Relaxed surfaces of Sb2OF8 (C2/c)

Miller indices refer to the conventional cell with roughly a = 8.7 Å, b = 5.0 Å, c = 13.6 Å, beta = 91.7°. A slab's termination, or an adsorbate's site, needn't be the most stable one. Unless it was free, the lattice is the bulk crystal's, which may come from another functional.

A (001) slab (16 F, 2 O and 4 Sb atoms), relaxed in r2SCAN+rVV10:
22
Lattice="4.8982 0 0 2.3989 4.2706 0 0 0 25.6028" pbc="T T F"
F 2.759 3.473 7.125
F 2.863 0.709 7.177
F 5.237 2.272 7.268
Sb 6.117 3.649 8.137
O 4.463 0.596 9.397
F 1.787 2.124 9.417
F 4.441 3.684 9.372
Sb 0.992 0.651 10.656
F 2.622 0.736 11.527
F 5.148 2.064 11.595
F 2.783 3.485 11.655
F 4.26 0.637 13.947
F 1.896 2.059 14.008
F 4.422 3.386 14.076
Sb 6.052 3.471 14.947
F 2.603 0.438 16.231
F 5.257 1.998 16.186
O 2.581 3.526 16.206
Sb 0.927 0.474 17.465
F 1.807 1.85 18.335
F 4.18 3.413 18.426
F 4.285 0.649 18.477
